Relaxed crystal structures

Cr2GeC (P63/mmc), no spin, relaxed in r2SCAN:
{"group": "P6_3/mmc", "cell": {"a": 2.918, "c": 11.912}, "sites": [["Cr", "4f", "1/3", "2/3", 0.5856], ["Ge", "2c", "1/3", "2/3", 0.25], ["C", "2a", 0, 0, 0]]}

Mn2GeC (P63/mmc), relaxed in r2SCAN:
{"group": "P6_3/mmc", "cell": {"a": 2.958, "c": 11.844}, "sites": [["Mn", "4f", "1/3", "2/3", 0.5872], ["Ge", "2c", "1/3", "2/3", 0.25], ["C", "2a", 0, 0, 0]]}

Cr2GeN (Cmcm), relaxed in r2SCAN:
{"group": "Cmcm", "cell": {"a": 3.052, "b": 4.974, "c": 12.361}, "sites": [["Cr", "8f", 0, 0.3445, 0.0922], ["Ge", "4c", 0, 0.6873, 0.25], ["N", "4a", 0, 0, 0]]}

ScFe2Ge (P63/mmc), relaxed in r2SCAN:
{"group": "P6_3/mmc", "cell": {"a": 4.122, "c": 8.667}, "sites": [["Fe", "4f", "1/3", "2/3", 0.5504], ["Sc", "2c", "1/3", "2/3", 0.25], ["Ge", "2a", 0, 0, 0]]}

ScFe2Ge (P63/mmc), relaxed in PBEsol:
{"group": "P6_3/mmc", "cell": {"a": 4.066, "c": 8.334}, "sites": [["Fe", "4f", "1/3", "2/3", 0.5513], ["Sc", "2c", "1/3", "2/3", 0.25], ["Ge", "2a", 0, 0, 0]]}

Ni2VGe (P63/mmc), relaxed in r2SCAN:
{"group": "P6_3/mmc", "cell": {"a": 3.924, "c": 7.5}, "sites": [["Ni", "4f", "1/3", "2/3", 0.5874], ["V", "2c", "1/3", "2/3", 0.25], ["Ge", "2a", 0, 0, 0]]}

Pd2VGe (P63/mmc), relaxed in r2SCAN:
{"group": "P6_3/mmc", "cell": {"a": 4.2, "c": 8.308}, "sites": [["Pd", "4f", "1/3", "2/3", 0.5868], ["V", "2c", "1/3", "2/3", 0.25], ["Ge", "2a", 0, 0, 0]]}

Co2TaGe (P63/mmc), relaxed in r2SCAN:
{"group": "P6_3/mmc", "cell": {"a": 3.93, "c": 7.827}, "sites": [["Co", "4f", "1/3", "2/3", 0.591], ["Ta", "2c", "1/3", "2/3", 0.25], ["Ge", "2a", 0, 0, 0]]}

Co2CrGe (P63/mmc), relaxed in r2SCAN:
{"group": "P6_3/mmc", "cell": {"a": 3.928, "c": 7.509}, "sites": [["Co", "4f", "1/3", "2/3", 0.5863], ["Cr", "2c", "1/3", "2/3", 0.25], ["Ge", "2a", 0, 0, 0]]}

Cr2GeB (P63/mmc), relaxed in r2SCAN:
{"group": "P6_3/mmc", "cell": {"a": 2.974, "c": 12.142}, "sites": [["Cr", "4f", "1/3", "2/3", 0.5933], ["Ge", "2c", "1/3", "2/3", 0.25], ["B", "2a", 0, 0, 0]]}
